Relaxed structures: CoFeNiO4

One point defect at a time was put into CoFeNiO4: O vacancy (next to 2 Co, 1 Fe and 1 Ni); O vacancy (next to 1 Co, 1 Fe and 2 Ni); Ni vacancy. The perfect cell has 28 atoms. Its lattice was held, and the atoms relaxed.

CoFeNiO4 (Imma), spin-polarized, relaxed in r2SCAN:
{"group": "Imma", "cell": {"a": 5.754, "b": 5.763, "c": 8.266}, "sites": [["Co", "4d", 0.25, 0.25, 0.75], ["Fe", "4e", 0, 0.25, 0.3818], ["Ni", "4a", 0, 0, 0], ["O", "8h", 0, 0.0264, 0.7515], ["O", "8i", 0.2425, 0.25, 0.98]]}

A neutral O vacancy (next to 2 Co, 1 Fe and 1 Ni) in CoFeNiO4 (Imma), 28-atom cell, spin-polarized, relaxed in r2SCAN (doubtful: the run may have ended in a false, metastable or unconverged electronic or spin state):
27
Lattice="0 5.763 0 5.7544 0 0 0 0 -8.2665" pbc="T T T"
Ni 0 2.883 -8.208
O 1.369 4.291 -8.093
O 4.385 4.291 -8.093
Fe 2.877 1.454 -7.231
O 2.877 3.044 -6.19
Co 1.411 4.318 -6.216
Co 4.344 4.318 -6.216
O 0 5.567 -6.232
O 2.877 5.656 -6.173
Fe 0 1.355 -5.139
O 1.466 4.318 -4.322
O 4.288 4.318 -4.322
Ni 2.877 2.907 -4.16
Ni 2.877 0.002 -4.141
O 1.491 1.47 -4.057
O 4.263 1.47 -4.057
Fe 0 4.368 -3.156
O 2.877 0.003 -2.101
Co 1.434 1.454 -2.064
Co 4.321 1.454 -2.064
O 2.877 2.735 -2.096
O 0 0.162 -2.049
O 0 2.893 -1.993
Fe 2.877 4.269 -0.967
O 1.368 1.451 -0.073
O 4.386 1.451 -0.073
Ni 0 5.751 -0.003

A neutral O vacancy (next to 2 Co, 1 Fe and 1 Ni) in CoFeNiO4 (Imma), 28-atom cell, spin-polarized, relaxed in PBEsol (doubtful):
27
Lattice="0 5.6739 0 5.7172 0 0 0 0 -8.1222" pbc="T T T"
Ni 0 2.862 -8.031
O 1.33 4.236 -7.973
O 4.387 4.236 -7.973
Fe 2.859 1.422 -7.164
O 2.859 2.981 -6.062
Co 1.383 4.237 -6.112
Co 4.335 4.237 -6.112
O 0 5.492 -6.124
O 2.859 5.551 -6.05
Fe 0 1.373 -4.997
O 1.499 4.248 -4.215
O 4.218 4.248 -4.215
Ni 2.859 2.843 -4.072
Ni 2.859 5.67 -4.076
O 1.506 1.43 -3.939
O 4.211 1.43 -3.939
Fe 0 4.252 -3.125
O 2.859 0.148 -2.071
O 2.859 2.702 -2.078
O 0 0.152 -1.996
Co 1.425 1.433 -2.029
Co 4.292 1.433 -2.029
O 0 2.696 -2.001
Fe 2.859 4.257 -0.932
O 1.335 1.44 -0.126
O 4.382 1.44 -0.126
Ni 0 0.004 -0.01

A neutral O vacancy (next to 1 Co, 1 Fe and 2 Ni) in CoFeNiO4 (Imma), 28-atom cell, spin-polarized, relaxed in r2SCAN:
27
Lattice="0 5.763 0 5.7544 0 0 0 0 -8.2665" pbc="T T T"
O 4.368 4.322 -8.246
Fe 2.86 1.441 -7.291
O 0.103 2.963 -6.293
O 0.103 5.682 -6.293
O 2.768 2.987 -6.199
Co 1.407 4.322 -6.248
Co 4.33 4.322 -6.187
O 2.768 5.657 -6.199
Fe 0.037 1.441 -5.121
O 1.505 4.322 -4.193
O 4.266 4.322 -4.179
Ni 2.866 2.889 -4.13
Ni 2.866 5.755 -4.13
O 1.485 1.441 -3.951
O 4.28 1.441 -3.975
Fe 0.029 4.322 -3.089
O 2.781 0.119 -2.065
Co 1.434 1.441 -2.056
O 2.781 2.763 -2.065
O 0.088 0.12 -2.003
Co 4.319 1.441 -2.049
O 0.088 2.762 -2.003
Fe 2.839 4.322 -1.041
O 1.381 1.441 -0.169
O 4.384 1.441 -0.144
Ni 0.024 2.923 -0.008
Ni 0.024 5.722 -0.008

A neutral O vacancy (next to 1 Co, 1 Fe and 2 Ni) in CoFeNiO4 (Imma), 28-atom cell, spin-polarized, relaxed in PBEsol (doubtful):
27
Lattice="0 5.6739 0 5.7172 0 0 0 0 -8.1222" pbc="T T T"
Ni 0.041 2.902 -8.116
Ni 0.041 5.609 -8.116
O 4.373 4.255 -8.017
Fe 2.873 1.418 -7.192
O 0.02 2.993 -6.191
Co 1.416 4.255 -6.183
O 0.02 5.518 -6.191
O 2.854 2.985 -6.074
Co 4.29 4.255 -6.114
O 2.854 5.526 -6.074
Fe 0 1.418 -5.019
O 1.505 4.255 -4.179
O 4.217 4.255 -4.216
Ni 2.852 2.845 -4.059
Ni 2.852 5.666 -4.059
O 1.505 1.418 -3.918
O 4.207 1.418 -3.915
Fe 0.006 4.255 -3.11
O 0.005 0.139 -1.959
O 2.846 0.128 -2.032
Co 1.429 1.418 -2.016
Co 4.287 1.418 -2.001
O 0.005 2.697 -1.959
O 2.846 2.709 -2.032
Fe 2.766 4.255 -0.86
O 1.334 1.418 -0.119
O 4.376 1.418 -0.126

A neutral Ni vacancy in CoFeNiO4 (Imma), 28-atom cell, spin-polarized, relaxed in r2SCAN:
{"group": "P2/m", "cell": {"a": 5.763, "b": 5.754, "c": 8.266, "beta": 90.0}, "sites": [["Co", "4o", 0.2503, 0.2482, 0.2478], ["Fe", "2m", 0.2595, 0, 0.6186], ["Fe", "2n", 0.2428, 0.5, 0.8918], ["Ni", "1a", 0, 0, 0], ["Ni", "1f", 0, 0.5, 0.5], ["Ni", "1h", 0.5, 0.5, 0.5], ["O", "2m", 0.0232, 0, 0.2525], ["O", "2m", 0.4681, 0, 0.2615], ["O", "2n", 0.0252, 0.5, 0.2523], ["O", "2n", 0.4736, 0.5, 0.2446], ["O", "4o", 0.228, 0.2381, 0.0227], ["O", "4o", 0.2514, 0.2673, 0.4809]]}

A neutral Ni vacancy in CoFeNiO4 (Imma), 28-atom cell, spin-polarized, relaxed in PBEsol (doubtful):
{"group": "P2/m", "cell": {"a": 5.674, "b": 5.717, "c": 8.122, "beta": 90.0}, "sites": [["Co", "4o", 0.2527, 0.2471, 0.2472], ["Fe", "2m", 0.2564, 0, 0.6171], ["Fe", "2n", 0.2488, 0.5, 0.8917], ["Ni", "1a", 0, 0, 0], ["Ni", "1f", 0, 0.5, 0.5], ["Ni", "1h", 0.5, 0.5, 0.5], ["O", "2m", 0.024, 0, 0.2465], ["O", "2m", 0.4658, 0, 0.2607], ["O", "2n", 0.0239, 0.5, 0.2565], ["O", "2n", 0.4772, 0.5, 0.2531], ["O", "4o", 0.2347, 0.2448, 0.0216], ["O", "4o", 0.2494, 0.2663, 0.4842]]}
